Relaxed point defects in BaInBi (Pnma)

Each is one defect in a periodic cell, named by the atoms that it adds and removes. Nearby atoms may have rearranged, and its site needn't be the most stable one. Unless it was free, the lattice is the bulk crystal's, which may come from another functional.

One In vacancy (Ba16Bi16In15), relaxed in r2SCAN+rVV10:
47
Lattice="-8.4903 0 10.141 -8.4903 0 -10.141 8.4903 -10.4914 0" pbc="T T T"
Bi -5.515 -6.512 -6.849
Ba -3.065 -3.921 -6.756
Ba -3.076 -9.18 -6.744
Bi -5.52 -1.292 -6.743
In 0.051 -6.581 -5.745
In -8.44 -1.287 -5.745
In -8.542 -3.933 -4.356
In -0.108 -9.18 -4.295
Ba -5.467 -6.561 -3.369
Bi -3.05 -9.18 -3.332
Bi -2.956 -3.991 -3.296
Ba -5.317 -1.241 -3.263
Bi 1.358 -9.18 -1.783
Bi -7.231 -9.18 -1.706
Ba -1.156 -6.62 -1.702
Ba -9.663 -6.53 -1.662
Bi 1.317 -3.97 -1.719
Bi -7.174 -3.898 -1.719
Ba -1.172 -1.339 -1.662
Ba -9.646 -1.249 -1.702
In -4.346 -9.18 -0.675
In -12.755 -3.962 -0.617
In -4.264 -3.906 -0.617
In 4.228 -6.775 0.551
In -4.263 -1.093 0.551
In -4.19 -6.575 0.735
In -12.68 -1.294 0.735
Ba 1.227 -9.18 1.636
Ba -7.324 -3.982 1.735
Ba 1.166 -3.887 1.735
Ba -7.344 -9.18 1.751
Bi -9.834 -6.553 1.774
Bi -1.274 -6.56 1.754
Bi -9.764 -1.308 1.754
Bi -1.343 -1.315 1.774
Bi -5.515 -1.356 3.292
Bi -5.52 -6.577 3.398
Ba -3.065 -3.948 3.385
Ba -3.026 -9.18 3.47
In 0.122 -6.593 4.372
In -8.368 -1.276 4.372
In -0.16 -9.18 5.802
In -8.542 -3.936 5.785
Bi -2.956 -3.877 6.845
Ba -5.467 -1.308 6.772
Ba -5.317 -6.628 6.878
Bi -2.876 -9.18 6.997
